Relaxed structures: R-3m Y2C(0001) on Im-3 IrSb3(110)

11 cells of Y2C(0001) on 2 of IrSb3(110), with [41-50] along [001]; the film is strained by +2.4% and −4.0% in the plane and +0.7% along its normal. The learned potential PET-MAD placed the film on the substrate, for up to three pairs of terminations. DFT then relaxed up to 6 Å on each side of the interface, with the rest of the substrate held and the rest of the film rigid, and the same atoms of each slab alone.

The interface (22 C, 32 Ir, 96 Sb and 44 Y atoms), relaxed in r2SCAN+rVV10:
194
Lattice="5.3639 7.5857 0 -10.7278 7.5857 0 0 0 50.4" pbc="T T F"
Ir -6.73 7.704 7.115
Ir 1.316 7.704 7.115
Sb -8.097 9.713 7.737
Sb -0.051 9.713 7.737
Sb -3.434 4.264 7.801
Sb -6.116 11.849 7.801
Sb -7.981 5.656 7.895
Sb 0.064 5.656 7.895
Sb -1.155 2.585 9.093
Sb -5.291 7.733 9.132
Sb 2.755 7.733 9.132
Sb -3.837 10.17 9.093
Sb -9.662 6.848 9.944
Sb -1.616 6.848 9.944
Ir 1.307 1.918 10.025
Ir -3.982 5.663 10.044
Ir -1.374 9.504 10.025
Ir -6.664 13.248 10.044
Sb -6.34 4.518 10.072
Sb 1.706 4.518 10.072
Sb -7.116 8.934 11.129
Sb 0.93 8.934 11.129
Sb -2.787 3.674 11.202
Sb -5.469 11.26 11.202
Sb 0.048 5.654 12.102
Sb -2.634 13.24 12.102
Sb 0.039 1.798 12.348
Sb 3.682 6.95 12.348
Sb -4.364 6.95 12.348
Sb -2.643 9.383 12.348
Ir -1.341 3.793 13.354
Ir -6.705 7.586 13.354
Ir 1.341 7.586 13.354
Ir -4.023 11.378 13.354
Sb -2.721 5.788 14.36
Sb -9.046 8.221 14.36
Sb -1 8.221 14.36
Sb -5.403 13.374 14.36
Sb -2.721 1.924 14.579
Sb -5.403 9.509 14.579
Sb 0.039 3.919 15.585
Sb -6.364 6.243 15.585
Sb 1.682 6.243 15.585
Sb -2.643 11.505 15.585
Ir 1.341 1.896 16.639
Sb -4.364 3.086 16.591
Ir -4.023 5.689 16.639
Ir 4.023 5.689 16.639
Ir -1.341 9.482 16.639
Sb -7.046 10.671 16.591
Sb -1 0.707 16.686
Sb -3.682 8.293 16.686
Sb -1.682 5.136 17.693
Sb -8.085 7.46 17.693
Sb -0.039 7.46 17.693
Sb -4.364 12.721 17.693
Sb -2.643 1.869 18.699
Sb -5.325 9.455 18.699
Sb 1 3.157 18.917
Sb -5.325 5.591 18.917
Sb 2.721 5.591 18.917
Sb -1.682 10.743 18.917
Ir -1.341 3.793 19.924
Ir -6.705 7.586 19.924
Ir 1.341 7.586 19.924
Ir -4.023 11.378 19.924
Sb -3.682 4.429 20.93
Sb -8.084 9.581 20.93
Sb -0.039 9.581 20.93
Sb -6.364 12.014 20.93
Sb -8.085 5.717 21.148
Sb -0.039 5.717 21.148
Sb -1 2.45 22.155
Sb -5.325 7.712 22.155
Sb 2.721 7.712 22.155
Sb -3.682 10.036 22.155
Ir 1.341 1.896 23.208
Ir -4.023 5.689 23.208
Ir 4.023 5.689 23.208
Sb -9.728 6.879 23.161
Sb -1.682 6.879 23.161
Ir -1.341 9.482 23.208
Sb -6.364 4.5 23.256
Sb 1.682 4.5 23.256
Sb -2.721 3.667 24.262
Sb -7.046 8.928 24.262
Sb 1 8.928 24.262
Sb -5.403 11.252 24.262
Sb -8.007 5.662 25.268
Sb 0.039 5.662 25.268
Sb 0.039 1.798 25.487
Sb 3.682 6.95 25.487
Sb -4.364 6.95 25.487
Sb -2.643 9.383 25.487
Ir -1.341 3.793 26.493
Ir -6.705 7.586 26.493
Ir 1.341 7.586 26.493
Ir -4.023 11.378 26.493
Sb -2.714 5.814 27.465
Sb -9.067 8.19 27.494
Sb -0.996 8.212 27.513
Sb -5.396 13.361 27.505
Sb -5.389 9.507 27.745
Sb 2.675 9.484 27.696
Sb -6.419 6.281 28.744
Sb -2.623 11.51 28.703
Sb 0.01 3.924 28.756
Sb 1.702 6.235 28.769
Sb -4.343 3.182 29.567
Sb -7.16 10.658 29.607
Ir 1.28 1.841 29.745
Ir -4.064 5.783 29.7
Ir -1.276 9.515 29.746
Ir -6.67 13.211 29.769
Sb 4.32 8.251 29.852
Sb -3.656 8.375 29.942
Sb -1.719 5.411 30.703
Sb -4.343 12.375 30.927
Sb -8.216 7.372 30.977
Sb 0.101 7.552 30.956
Sb -2.76 1.969 31.824
Sb -5.988 9.198 31.91
Sb -5.26 5.637 32.035
Ir -3.479 10.004 32.08
Sb -0.944 10.594 32.106
Sb 1.292 2.779 32.18
Sb 3.178 5.483 32.203
Ir -1.018 3.753 32.416
Y -2.243 12.679 34.302
Y -4.143 3.702 34.37
Y -1.268 5.693 34.41
Y -4.67 7.29 34.446
Y 1.615 7.839 34.385
Y -8.049 8.599 34.429
Y -5.15 10.7 34.391
Y -1.875 9.213 34.519
Y -5.679 14.112 34.462
Y 2.073 4.399 34.628
Y -0.821 2.356 34.656
C -3.38 5.604 35.744
C -6.774 6.958 35.692
C -0.429 7.629 35.722
C -4.351 12.544 35.723
C -1.01 11.122 35.771
C -2.983 2.12 35.852
C 2.952 6.308 35.864
C -10.205 8.306 35.86
C -3.895 9.051 35.936
C -7.322 10.39 35.884
C -0.028 4.198 36.013
Y -5.49 5.361 37.046
Y -8.86 6.733 37.095
Y -2.576 7.4 37.149
Y -5.983 8.812 37.149
Y 0.31 9.493 37.106
Y -3.058 10.928 37.142
Y -6.436 12.276 37.144
Y -2.151 3.986 37.196
Y 0.828 6.085 37.188
Y 3.746 8.111 37.191
Y 1.343 2.577 37.251
Y 0.486 0.755 40.545
Y -2.927 2.135 40.545
Y -0.001 4.204 40.545
Y -3.415 5.583 40.545
Y 2.924 6.272 40.545
Y -6.828 6.962 40.545
Y -0.489 7.652 40.545
Y -3.903 9.031 40.545
Y -7.316 10.41 40.545
Y -0.977 11.1 40.545
Y -4.39 12.479 40.545
C 1.304 2.602 41.933
C -2.109 3.981 41.933
C -5.522 5.36 41.933
C 0.817 6.05 41.933
C -8.936 6.739 41.933
C -2.597 7.429 41.933
C 3.742 8.119 41.933
C -6.01 8.808 41.933
C 0.329 9.498 41.933
C -3.084 10.877 41.933
C -6.498 12.256 41.933
Y -0.81 2.38 43.241
Y -4.224 3.759 43.241
Y 2.115 4.449 43.241
Y -1.298 5.828 43.241
Y -4.711 7.207 43.241
Y 1.628 7.897 43.241
Y -8.125 8.586 43.241
Y -1.786 9.276 43.241
Y -5.199 10.655 43.241
Y -2.273 12.724 43.241
Y -5.687 14.103 43.241

The strained slab of R-3m Y2C(0001) alone (22 C and 44 Y atoms), relaxed in r2SCAN+rVV10:
66
Lattice="5.3639 7.5857 0 -10.7278 7.5857 0 0 0 22.4" pbc="T T F"
Y -0.871 2.368 6.871
Y -4.285 3.748 6.872
Y 2.055 4.437 6.871
Y -1.359 5.816 6.871
Y -4.772 7.196 6.872
Y 1.567 7.885 6.871
Y -8.185 8.575 6.871
Y -1.846 9.265 6.872
Y -5.26 10.644 6.871
Y -2.334 12.713 6.872
Y -5.747 14.092 6.871
C 0.44 0.769 8.102
C -2.973 2.149 8.102
C -0.047 4.217 8.102
C -3.461 5.597 8.102
C 2.878 6.286 8.102
C -6.874 6.976 8.102
C -0.535 7.665 8.102
C -3.948 9.045 8.102
C -7.362 10.424 8.102
C -1.023 11.114 8.102
C -4.436 12.493 8.102
Y 1.246 2.611 9.553
Y -2.167 3.99 9.553
Y -5.581 5.37 9.553
Y 0.759 6.059 9.552
Y -8.994 6.749 9.553
Y -2.655 7.438 9.553
Y 3.684 8.128 9.552
Y -6.069 8.818 9.553
Y 0.271 9.507 9.553
Y -3.143 10.887 9.553
Y -6.556 12.266 9.553
Y 0.365 0.76 12.891
Y -0.123 4.208 12.891
Y -3.536 5.587 12.891
Y 2.803 6.277 12.891
Y -6.949 6.967 12.891
Y -0.61 7.656 12.891
Y -4.024 9.036 12.891
Y 2.316 9.725 12.891
Y -7.437 10.415 12.891
Y -1.098 11.104 12.891
Y -4.511 12.483 12.891
C 1.183 2.606 14.278
C -2.23 3.986 14.278
C -5.644 5.365 14.278
C 0.696 6.054 14.278
C -9.057 6.744 14.278
C -2.718 7.434 14.278
C 3.621 8.123 14.278
C -6.131 8.813 14.278
C 0.208 9.502 14.278
C -3.205 10.882 14.278
C -6.619 12.261 14.278
Y -0.931 2.385 15.587
Y -4.345 3.764 15.587
Y 1.994 4.454 15.587
Y -1.419 5.833 15.587
Y -4.832 7.212 15.587
Y 1.507 7.902 15.587
Y -8.246 8.591 15.587
Y -1.907 9.281 15.587
Y -5.32 10.66 15.587
Y -2.394 12.729 15.587
Y -5.808 14.108 15.587
